Relaxed surfaces of TaSe5 (Cmcm)

Miller indices refer to the conventional cell with roughly a = 3.5 Å, b = 14.7 Å, c = 12.7 Å. A slab's termination, or an adsorbate's site, needn't be the most stable one. Unless it was free, the lattice is the bulk crystal's, which may come from another functional.

A (010) slab (20 Se and 4 Ta atoms), relaxed in RPBE:
24
Lattice="3.525 0 0 0 12.5447 0 0 0 26.2874" pbc="T T F"
Se 0 8.23 6.361
Se 0 10.587 6.361
Se 1.762 3.136 7.528
Ta 1.762 9.409 8.036
Se 0 0.808 8.209
Se 0 5.465 8.209
Se 1.762 7.079 9.325
Se 1.762 11.738 9.325
Ta 0 3.136 9.499
Se 0 9.409 10.006
Se 1.762 1.958 11.174
Se 1.762 4.315 11.174
Se 1.762 8.23 15.114
Se 1.762 10.587 15.114
Se 0 3.136 16.282
Ta 0 9.409 16.788
Se 1.762 0.807 16.963
Se 1.762 5.465 16.963
Se 0 7.08 18.078
Se 0 11.737 18.078
Ta 1.762 3.136 18.251
Se 1.762 9.409 18.759
Se 0 1.957 19.926
Se 0 4.315 19.926

A (010) slab with N added as an adsorbate (1 N, 40 Se and 8 Ta atoms), relaxed in RPBE with the first 30 atoms held:
49
Lattice="7.0499 0 0 0 12.5447 0 0 0 26.2874" pbc="T T F"
Se 0 8.23 5.111
Se 3.525 8.23 5.111
Se 0 10.587 5.111
Se 3.525 10.587 5.111
Se 1.762 3.136 6.278
Se 5.287 3.136 6.278
Ta 1.762 9.409 6.786
Ta 5.287 9.409 6.786
Se 0 0.808 6.959
Se 3.525 0.808 6.959
Se 0 5.465 6.959
Se 3.525 5.465 6.959
Se 1.762 7.079 8.075
Se 5.287 7.079 8.075
Se 1.762 11.738 8.075
Se 5.287 11.738 8.075
Ta 0 3.136 8.249
Ta 3.525 3.136 8.249
Se 0 9.409 8.756
Se 3.525 9.409 8.756
Se 1.762 1.958 9.924
Se 5.287 1.958 9.924
Se 1.762 4.315 9.924
Se 5.287 4.315 9.924
Se 1.762 8.23 13.864
Se 5.287 8.23 13.864
Se 1.762 10.587 13.864
Se 5.287 10.587 13.864
Se 0 3.136 15.032
Se 3.525 3.136 15.032
Se 1.769 1.007 15.546
Se 5.27 5.185 15.548
Ta 0.004 9.409 15.506
Ta 3.523 9.408 15.541
Se 1.76 5.627 15.744
Se 5.286 0.679 15.776
Se 7.011 7.088 16.738
Se 3.547 7.059 16.8
Se 0.007 11.717 16.755
Se 3.491 11.753 16.812
Ta 1.696 3.194 17.026
Ta 5.409 3.054 17.152
Se 5.288 9.249 17.488
Se 1.761 9.585 17.492
Se 0.028 4.619 18.545
Se 0.128 1.657 18.555
Se 3.471 1.941 18.613
Se 3.518 4.318 18.608
N 6.13 3.103 19.222

A (010) slab (20 Se and 4 Ta atoms), relaxed in r2SCAN+rVV10:
24
Lattice="3.525 0 0 0 12.5447 0 0 0 26.2611" pbc="T T F"
Se 0 8.242 7.443
Se 0 10.575 7.443
Se 1.762 3.136 8.503
Ta 1.762 9.409 9.084
Se 0 0.797 9.194
Se 0 5.475 9.194
Se 1.762 7.064 10.321
Se 1.762 11.753 10.321
Ta 0 3.136 10.429
Se 0 9.409 11.005
Se 1.762 1.969 12.069
Se 1.762 4.303 12.069
Se 1.762 8.242 14.192
Se 1.762 10.575 14.192
Se 0 3.136 15.257
Ta 0 9.409 15.832
Se 1.762 0.792 15.94
Se 1.762 5.48 15.94
Se 0 7.069 17.067
Se 0 11.748 17.067
Ta 1.762 3.136 17.177
Se 1.762 9.409 17.758
Se 0 1.97 18.818
Se 0 4.302 18.818

A (150) slab (50 Se and 10 Ta atoms), relaxed in r2SCAN+rVV10:
60
Lattice="11.0931 0 0 0 12.5447 0 0 0 26.5203" pbc="T T F"
Se 3.269 2.232 7.37
Se 1.278 9.496 7.378
Se 10.167 4.217 7.673
Se 10.453 1.886 7.8
Se 2.389 5.623 8.172
Ta 1.474 3.297 8.325
Se 0.435 11.355 8.63
Se 0.495 6.896 8.908
Se 9.667 9.277 9.563
Se 7.473 1.969 9.787
Se 7.449 4.3 9.849
Ta 1.304 9.284 9.913
Ta 9.819 3.127 10.129
Se 3.578 8.138 10.083
Se 3.542 10.46 10.283
Se 1.378 2.919 10.7
Se 10.699 5.583 10.884
Se 8.707 7.244 10.931
Se 10.62 0.673 10.963
Se 8.636 11.88 11.203
Se 6.852 9.227 11.624
Se 4.712 4.273 11.929
Se 4.698 1.921 11.987
Ta 7.13 3.094 12.182
Ta 9.369 9.443 12.173
Se 0.655 10.612 12.175
Se 0.665 8.249 12.298
Se 9.644 3.303 12.713
Se 7.786 0.649 13.138
Se 7.941 5.441 13.109
Se 5.883 6.92 13.313
Se 5.728 11.711 13.343
Se 4.026 9.575 13.736
Se 1.914 1.976 14.15
Ta 4.302 3.171 14.275
Se 1.922 4.339 14.273
Ta 6.539 9.365 14.269
Se 8.973 8.193 14.462
Se 8.958 10.544 14.521
Se 6.818 2.95 14.827
Se 5.032 5.608 15.247
Se 4.964 0.971 15.517
Se 3.047 6.945 15.488
Se 2.969 11.853 15.564
Se 1.197 9.19 15.748
Se 10.129 4.188 16.169
Ta 3.849 9.399 16.321
Se 10.094 1.865 16.356
Ta 1.275 3.012 16.535
Se 6.219 10.572 16.602
Se 6.195 8.24 16.665
Se 4.005 3.002 16.885
Se 2.081 0.624 17.539
Se 2.136 5.083 17.822
Ta 1.1 9.571 18.123
Se 0.187 11.898 18.279
Se 3.213 8.158 18.649
Se 3.501 10.489 18.777
Se 1.296 3.219 19.07
Se 10.399 8.506 19.08

A (010) slab with C added as an adsorbate (1 C, 40 Se and 8 Ta atoms), relaxed in RPBE with the first 30 atoms held:
49
Lattice="7.0499 0 0 0 12.5447 0 0 0 26.2874" pbc="T T F"
Se 0 8.23 5.111
Se 3.525 8.23 5.111
Se 0 10.587 5.111
Se 3.525 10.587 5.111
Se 1.762 3.136 6.278
Se 5.287 3.136 6.278
Ta 1.762 9.409 6.786
Ta 5.287 9.409 6.786
Se 0 0.808 6.959
Se 3.525 0.808 6.959
Se 0 5.465 6.959
Se 3.525 5.465 6.959
Se 1.762 7.079 8.075
Se 5.287 7.079 8.075
Se 1.762 11.738 8.075
Se 5.287 11.738 8.075
Ta 0 3.136 8.249
Ta 3.525 3.136 8.249
Se 0 9.409 8.756
Se 3.525 9.409 8.756
Se 1.762 1.958 9.924
Se 5.287 1.958 9.924
Se 1.762 4.315 9.924
Se 5.287 4.315 9.924
Se 1.762 8.23 13.864
Se 5.287 8.23 13.864
Se 1.762 10.587 13.864
Se 5.287 10.587 13.864
Se 0 3.136 15.032
Se 3.525 3.136 15.032
Ta 7.015 9.36 15.502
Ta 3.6 9.509 15.582
Se 1.853 5.57 15.688
Se 1.512 0.76 15.754
Se 5.265 0.756 15.765
Se 5.214 5.518 15.785
Se 3.331 11.955 16.695
Se 7.048 6.934 16.775
Ta 5.278 3.138 16.997
Ta 1.753 3.16 16.951
C 5.302 9.718 16.973
Se 3.535 7.221 17.086
Se 6.509 11.272 17.11
Se 1.769 9.342 17.51
Se 3.492 1.915 18.606
Se 0.007 4.376 18.616
Se 5.163 8.6 18.556
Se 7.047 2.01 18.671
Se 3.521 4.282 18.681

A (010) slab (40 Se and 8 Ta atoms), relaxed in RPBE with the first 30 atoms held:
48
Lattice="7.0499 0 0 0 12.5447 0 0 0 26.2874" pbc="T T F"
Se 0 8.23 5.111
Se 3.525 8.23 5.111
Se 0 10.587 5.111
Se 3.525 10.587 5.111
Se 1.762 3.136 6.278
Se 5.287 3.136 6.278
Ta 1.762 9.409 6.786
Ta 5.287 9.409 6.786
Se 0 0.808 6.959
Se 3.525 0.808 6.959
Se 0 5.465 6.959
Se 3.525 5.465 6.959
Se 1.762 7.079 8.075
Se 5.287 7.079 8.075
Se 1.762 11.738 8.075
Se 5.287 11.738 8.075
Ta 0 3.136 8.249
Ta 3.525 3.136 8.249
Se 0 9.409 8.756
Se 3.525 9.409 8.756
Se 1.762 1.958 9.924
Se 5.287 1.958 9.924
Se 1.762 4.315 9.924
Se 5.287 4.315 9.924
Se 1.762 8.23 13.864
Se 5.287 8.23 13.864
Se 1.762 10.587 13.864
Se 5.287 10.587 13.864
Se 0 3.136 15.032
Se 3.525 3.136 15.032
Ta 0.002 9.405 15.542
Ta 3.528 9.413 15.543
Se 1.755 0.943 15.644
Se 5.286 5.339 15.626
Se 5.294 0.689 15.793
Se 1.771 5.586 15.769
Se 3.564 7.088 16.827
Se 7.043 7.058 16.808
Se 0.038 11.732 16.839
Se 3.514 11.752 16.83
Ta 5.288 3.106 16.998
Ta 1.764 3.189 17.001
Se 5.291 9.287 17.512
Se 1.765 9.505 17.512
Se 0.018 1.989 18.685
Se 3.51 1.975 18.674
Se 3.544 4.335 18.667
Se 7.033 4.35 18.655

A (010) slab with H added as an adsorbate (1 H, 40 Se and 8 Ta atoms), relaxed in RPBE with the first 30 atoms held:
49
Lattice="7.0499 0 0 0 12.5447 0 0 0 26.2874" pbc="T T F"
Se 0 8.23 5.111
Se 3.525 8.23 5.111
Se 0 10.587 5.111
Se 3.525 10.587 5.111
Se 1.762 3.136 6.278
Se 5.287 3.136 6.278
Ta 1.762 9.409 6.786
Ta 5.287 9.409 6.786
Se 0 0.808 6.959
Se 3.525 0.808 6.959
Se 0 5.465 6.959
Se 3.525 5.465 6.959
Se 1.762 7.079 8.075
Se 5.287 7.079 8.075
Se 1.762 11.738 8.075
Se 5.287 11.738 8.075
Ta 0 3.136 8.249
Ta 3.525 3.136 8.249
Se 0 9.409 8.756
Se 3.525 9.409 8.756
Se 1.762 1.958 9.924
Se 5.287 1.958 9.924
Se 1.762 4.315 9.924
Se 5.287 4.315 9.924
Se 1.762 8.23 13.864
Se 5.287 8.23 13.864
Se 1.762 10.587 13.864
Se 5.287 10.587 13.864
Se 0 3.136 15.032
Se 3.525 3.136 15.032
Ta 3.525 9.419 15.495
Se 1.688 0.773 15.568
Se 5.362 0.773 15.568
Ta 0 9.333 15.618
Se 1.835 5.434 15.686
Se 5.215 5.434 15.686
Se 3.525 11.956 16.571
Se 0 6.882 16.711
Se 3.525 7.109 16.825
Ta 1.764 3.058 16.966
Ta 5.286 3.058 16.966
Se 0 11.544 17.448
Se 1.844 9.166 17.504
Se 5.206 9.166 17.504
Se 0 1.783 18.535
Se 3.525 1.771 18.535
Se 0 4.211 18.64
Se 3.525 4.151 18.689
H 0 10.769 18.74

A (010) slab with OH added as an adsorbate (1 H, 1 O, 40 Se and 8 Ta atoms), relaxed in RPBE with the first 30 atoms held:
50
Lattice="7.0499 0 0 0 12.5447 0 0 0 26.2874" pbc="T T F"
Se 0 8.23 5.111
Se 3.525 8.23 5.111
Se 0 10.587 5.111
Se 3.525 10.587 5.111
Se 1.762 3.136 6.278
Se 5.287 3.136 6.278
Ta 1.762 9.409 6.786
Ta 5.287 9.409 6.786
Se 0 0.808 6.959
Se 3.525 0.808 6.959
Se 0 5.465 6.959
Se 3.525 5.465 6.959
Se 1.762 7.079 8.075
Se 5.287 7.079 8.075
Se 1.762 11.738 8.075
Se 5.287 11.738 8.075
Ta 0 3.136 8.249
Ta 3.525 3.136 8.249
Se 0 9.409 8.756
Se 3.525 9.409 8.756
Se 1.762 1.958 9.924
Se 5.287 1.958 9.924
Se 1.762 4.315 9.924
Se 5.287 4.315 9.924
Se 1.762 8.23 13.864
Se 5.287 8.23 13.864
Se 1.762 10.587 13.864
Se 5.287 10.587 13.864
Se 0 3.136 15.032
Se 3.525 3.136 15.032
Ta 0.004 9.416 15.503
Ta 3.53 9.407 15.531
Se 5.325 5.342 15.646
Se 1.751 0.888 15.667
Se 1.777 5.581 15.735
Se 5.29 0.705 15.804
Se 3.537 7.04 16.776
Se 7.002 7.106 16.783
Se 3.546 11.717 16.848
Se 0.087 11.751 16.772
Ta 1.719 3.206 17.004
Ta 5.331 3.071 17.101
Se 5.305 9.357 17.489
Se 1.761 9.454 17.489
Se 0.085 4.431 18.531
Se 3.378 1.971 18.655
Se 3.569 4.327 18.664
Se 6.767 1.874 18.966
O 5.9 0.153 19.439
H 6.463 12.328 20.144

A (010) slab with OH added as an adsorbate (1 H, 1 O, 40 Se and 8 Ta atoms), relaxed in RPBE with the first 30 atoms held:
50
Lattice="7.0499 0 0 0 12.5447 0 0 0 26.2874" pbc="T T F"
Se 0 8.23 5.111
Se 3.525 8.23 5.111
Se 0 10.587 5.111
Se 3.525 10.587 5.111
Se 1.762 3.136 6.278
Se 5.287 3.136 6.278
Ta 1.762 9.409 6.786
Ta 5.287 9.409 6.786
Se 0 0.808 6.959
Se 3.525 0.808 6.959
Se 0 5.465 6.959
Se 3.525 5.465 6.959
Se 1.762 7.079 8.075
Se 5.287 7.079 8.075
Se 1.762 11.738 8.075
Se 5.287 11.738 8.075
Ta 0 3.136 8.249
Ta 3.525 3.136 8.249
Se 0 9.409 8.756
Se 3.525 9.409 8.756
Se 1.762 1.958 9.924
Se 5.287 1.958 9.924
Se 1.762 4.315 9.924
Se 5.287 4.315 9.924
Se 1.762 8.23 13.864
Se 5.287 8.23 13.864
Se 1.762 10.587 13.864
Se 5.287 10.587 13.864
Se 0 3.136 15.032
Se 3.525 3.136 15.032
Se 1.608 0.991 15.468
Se 5.133 5.192 15.536
Ta 3.513 9.403 15.521
Ta 7.045 9.368 15.586
Se 1.728 5.579 15.721
Se 5.373 0.606 15.888
Se 6.941 6.939 16.698
Se 3.519 11.812 16.745
Se 3.438 7.044 16.782
Ta 5.277 3.042 17.017
Ta 1.731 3.167 16.981
Se 0.167 11.705 17.142
Se 5.253 9.049 17.484
Se 1.788 9.441 17.522
Se 3.453 1.857 18.579
Se 7.019 4.397 18.576
Se 3.523 4.227 18.697
Se 7.044 2.031 18.753
H 5.668 10.845 18.758
O 6.395 11.508 18.833

A (010) slab with Se14 beyond the crystal's formula (34 Se and 4 Ta atoms), relaxed in r2SCAN+rVV10:
38
Lattice="7.0499 0 0 0 12.5447 0 0 0 27.2493" pbc="T T F"
Se 6.92 0.744 7.172
Se 3.408 12.244 7.594
Se 1.213 11.493 7.795
Se 1.322 3.885 8.466
Se 3.652 3.193 8.838
Se 0.006 2.152 9.1
Se 3.558 1.042 9.569
Se 6.996 8.2 11.445
Se 3.539 8.273 11.358
Se 0.003 10.552 11.373
Se 3.471 10.621 11.46
Se 1.753 3.04 12.281
Se 5.282 3.262 12.282
Se 0.164 1.051 12.821
Se 3.665 5.239 12.827
Ta 1.747 9.328 13.023
Ta 5.273 9.483 13.034
Se 3.48 0.588 13.184
Se 7.011 5.68 13.173
Se 1.802 6.865 14.076
Se 5.333 11.957 14.065
Ta 3.539 3.062 14.216
Ta 0.016 3.217 14.226
Se 5.147 7.305 14.422
Se 1.599 11.494 14.429
Se 3.53 9.283 14.968
Se 0.01 9.504 14.968
Se 5.342 1.923 15.789
Se 1.817 4.345 15.804
Se 1.759 1.993 15.876
Se 5.274 4.272 15.891
Se 5.254 11.502 17.68
Se 1.757 10.393 18.149
Se 5.161 9.352 18.411
Se 0.44 8.66 18.783
Se 0.55 1.052 19.454
Se 5.405 0.301 19.655
Se 1.892 11.801 20.078

A (010) slab with Se4 beyond the crystal's formula (24 Se and 4 Ta atoms), relaxed in r2SCAN+rVV10:
28
Lattice="3.525 0 0 0 12.5447 0 0 0 30.8753" pbc="T T F"
Se 0 3.136 7.661
Se 1.762 0.741 8.365
Se 1.762 5.531 8.365
Se 0 6.928 9.44
Se 0 11.889 9.44
Ta 1.762 3.136 9.603
Se 0 1.923 11.15
Se 0 4.35 11.15
Se 0 8.241 13.072
Se 0 10.576 13.072
Se 1.762 3.136 14.238
Ta 1.762 9.409 14.719
Se 0 0.804 14.894
Se 0 5.468 14.894
Se 1.762 7.077 15.981
Se 1.762 11.74 15.981
Ta 0 3.136 16.156
Se 0 9.409 16.637
Se 1.762 1.969 17.803
Se 1.762 4.304 17.803
Se 1.762 8.195 19.725
Se 1.762 10.622 19.725
Ta 0 9.409 21.273
Se 1.762 0.656 21.435
Se 1.762 5.616 21.435
Se 0 7.014 22.51
Se 0 11.804 22.51
Se 1.762 9.409 23.214
